Relaxed surfaces of Cm2MoO6 (C2/c)

Miller indices refer to the conventional cell with roughly a = 16.7 Å, b = 11.3 Å, c = 5.5 Å, beta = 108.5°. A slab's termination, or an adsorbate's site, needn't be the most stable one. Unless it was free, the lattice is the bulk crystal's, which may come from another functional.

A (221) slab with O2H added as an adsorbate (Cm24HMo12O74, net moment 1 μB), relaxed in r2SCAN+U with the first 36 atoms held:
111
Lattice="10.1217 0 0 3.5478 15.4146 0 0 0 24.2551" pbc="T T F"
O 7.907 14.761 6.218
O 0.627 1.905 6.732
O 9.569 11.601 6.745
O 7.423 4.141 6.849
O 1.705 6.642 6.778
O 5.362 7.098 6.847
O 6.178 11.007 7.031
O 13.264 13.712 7.037
O 7.069 1.513 7.157
O 4.653 3.021 7.176
O 12.171 9.469 7.215
O 9.585 8.281 7.296
Cm 9.11 0.337 7.628
Cm 2.8 1.703 7.69
Mo 10.316 3.62 7.668
Cm 3.863 5.679 7.655
Cm 8.271 10.349 7.693
Cm 11.729 11.977 7.65
Cm 5.202 12.855 7.69
O 10.524 14.19 7.674
Mo 8.741 14.415 7.69
Mo 6.389 3.049 7.759
Cm 7.364 6.518 7.797
Mo 11.304 7.984 7.767
Cm 4.724 9.243 7.782
O 2.013 3.828 7.866
O 9.586 5.213 7.962
O 6.936 8.779 8.367
O 3.704 11.392 8.416
O 7.869 13.053 8.454
O 5.817 5.035 8.646
O 4.686 0.432 8.662
O 3.335 7.565 8.655
O 9.36 2.527 8.773
O 10.415 10.526 9.029
O 4.843 15.366 8.982
O 11.042 7.563 9.545
O 6.604 2.672 9.576
O 2.963 2.249 9.919
O 8.141 10.596 10.042
O 5.502 13.006 9.967
O 12.319 15.366 9.961
O 7.619 6.703 10.08
O 4.686 9.453 10.169
O 11.9 12.772 10.186
O 3.391 5.184 10.259
O 9.588 14.23 10.531
O 10.957 4.015 10.551
Cm 3.914 11.478 10.74
Cm 6.789 8.762 10.814
Mo 10.185 10.16 10.787
Cm 7.627 12.608 10.844
Mo 5.008 14.99 10.76
Cm 5.153 1.253 10.883
Mo 2.572 3.725 10.917
Cm 9.664 6.108 10.91
Cm 3.116 7.761 10.889
Cm 8.832 2.362 11.024
Cm 5.975 5.107 10.963
Mo 11.299 14.25 11.006
O 11.933 9.892 11.102
O 6.724 15.034 11.223
O 9.411 8.686 11.457
O 0.864 1.064 11.592
O 8.076 4.404 11.621
O 4.625 3.256 11.697
O 5.169 7.151 11.717
O 7.272 0.834 11.797
O 9.798 11.595 11.833
O 3.983 13.877 11.81
O 6.195 11.172 12.142
O 1.759 6.229 12.252
O 2.308 3.417 12.662
O 11.42 13.853 12.803
O 3.424 11.272 13.029
O 9.481 6.299 13.122
O 7.013 8.828 13.113
O 8.103 13.406 13.071
O 4.944 0.794 13.249
O 9.061 2.455 13.34
O 5.79 5.069 13.414
O 3.136 8.663 13.424
O 10.82 9.986 13.83
Cm 1.041 1.816 14.029
Cm 4.496 3.486 14.049
Cm 8.025 4.587 13.981
Mo 1.465 5.818 14.023
Cm 5.401 7.361 14.029
Mo 6.419 10.81 13.957
Mo 7.619 14.855 14.029
Cm 7.575 0.964 14.066
Mo 2.476 10.156 14.122
Cm 10.008 12.168 14.065
Cm 3.662 13.486 14.127
O 5.84 15.057 14.117
Cm 8.909 8.156 14.154
O 3.166 5.536 14.532
O 10.702 4.356 14.566
O 8.14 10.823 14.57
O 5.726 12.33 14.566
O 9.644 0.129 14.692
O 6.588 2.829 14.704
O 5.377 9.71 14.829
O 3.203 2.214 14.932
O 7.408 6.755 14.921
O 11.124 7.196 15.036
O 12.121 11.954 14.971
O 8.509 14.513 15.475
H 2.516 7.732 15.872
O 2.882 9.579 15.915
O 3.345 8.227 16.071

A (221) slab (Cm24Mo12O72), relaxed in r2SCAN+U with the first 36 atoms held:
108
Lattice="10.1217 0 0 3.5478 15.4146 0 0 0 24.2551" pbc="T T F"
O 7.907 14.761 6.218
O 0.627 1.905 6.732
O 9.569 11.601 6.745
O 7.423 4.141 6.849
O 1.705 6.642 6.778
O 5.362 7.098 6.847
O 6.178 11.007 7.031
O 13.264 13.712 7.037
O 7.069 1.513 7.157
O 4.653 3.021 7.176
O 12.171 9.469 7.215
O 9.585 8.281 7.296
Cm 9.11 0.337 7.628
Cm 2.8 1.703 7.69
Mo 10.316 3.62 7.668
Cm 3.863 5.679 7.655
Cm 8.271 10.349 7.693
Cm 11.729 11.977 7.65
Cm 5.202 12.855 7.69
O 10.524 14.19 7.674
Mo 8.741 14.415 7.69
Mo 6.389 3.049 7.759
Cm 7.364 6.518 7.797
Mo 11.304 7.984 7.767
Cm 4.724 9.243 7.782
O 2.013 3.828 7.866
O 9.586 5.213 7.962
O 6.936 8.779 8.367
O 3.704 11.392 8.416
O 7.869 13.053 8.454
O 5.817 5.035 8.646
O 4.686 0.432 8.662
O 3.335 7.565 8.655
O 9.36 2.527 8.773
O 10.415 10.526 9.029
O 4.843 15.366 8.982
O 11.042 7.566 9.544
O 6.602 2.671 9.575
O 2.966 2.246 9.917
O 8.134 10.603 10.042
O 5.514 13.012 9.965
O 12.313 15.36 9.962
O 7.613 6.706 10.081
O 4.687 9.449 10.165
O 11.9 12.765 10.192
O 3.388 5.19 10.268
O 9.59 14.222 10.543
O 10.963 4.018 10.558
Cm 3.931 11.488 10.723
Cm 6.791 8.768 10.818
Mo 10.181 10.156 10.79
Mo 5.014 15.002 10.76
Cm 5.157 1.248 10.887
Mo 2.577 3.721 10.918
Cm 9.662 6.105 10.908
Cm 3.111 7.756 10.871
Cm 7.627 12.609 10.859
Cm 8.833 2.357 11.025
Cm 5.978 5.103 10.962
Mo 11.302 14.242 11.016
O 11.919 9.851 11.132
O 6.731 15.036 11.227
O 9.383 8.692 11.449
O 0.872 1.077 11.588
O 8.074 4.393 11.607
O 4.63 3.252 11.695
O 5.162 7.16 11.717
O 7.275 0.826 11.803
O 9.795 11.59 11.84
O 3.979 13.891 11.795
O 6.181 11.185 12.166
O 1.757 6.291 12.29
O 2.318 3.42 12.662
O 11.426 13.837 12.815
O 3.401 11.291 12.958
O 9.428 6.314 13.089
O 6.975 8.858 13.138
O 8.105 13.405 13.094
O 4.948 0.792 13.255
O 9.06 2.458 13.34
O 5.796 5.071 13.402
O 3.182 8.607 13.828
O 10.752 9.993 13.904
Cm 1.039 1.831 14.032
Cm 8.035 4.599 13.98
Cm 5.41 7.35 14.005
Mo 6.386 10.808 13.986
Mo 7.604 14.863 14.034
Cm 7.57 0.974 14.07
Cm 4.495 3.492 14.05
Mo 1.484 5.848 14.062
Mo 2.454 10.211 14.087
Cm 9.983 12.143 14.077
Cm 3.653 13.496 14.107
O 5.822 15.062 14.093
Cm 8.913 8.158 14.154
O 10.705 4.369 14.549
O 3.184 5.536 14.567
O 8.101 10.849 14.604
O 5.69 12.336 14.576
O 9.639 0.13 14.695
O 6.584 2.835 14.708
O 3.201 2.214 14.932
O 7.41 6.755 14.935
O 5.341 9.732 14.904
O 12.171 11.901 15.038
O 11.04 7.174 15.052
O 8.453 14.537 15.503
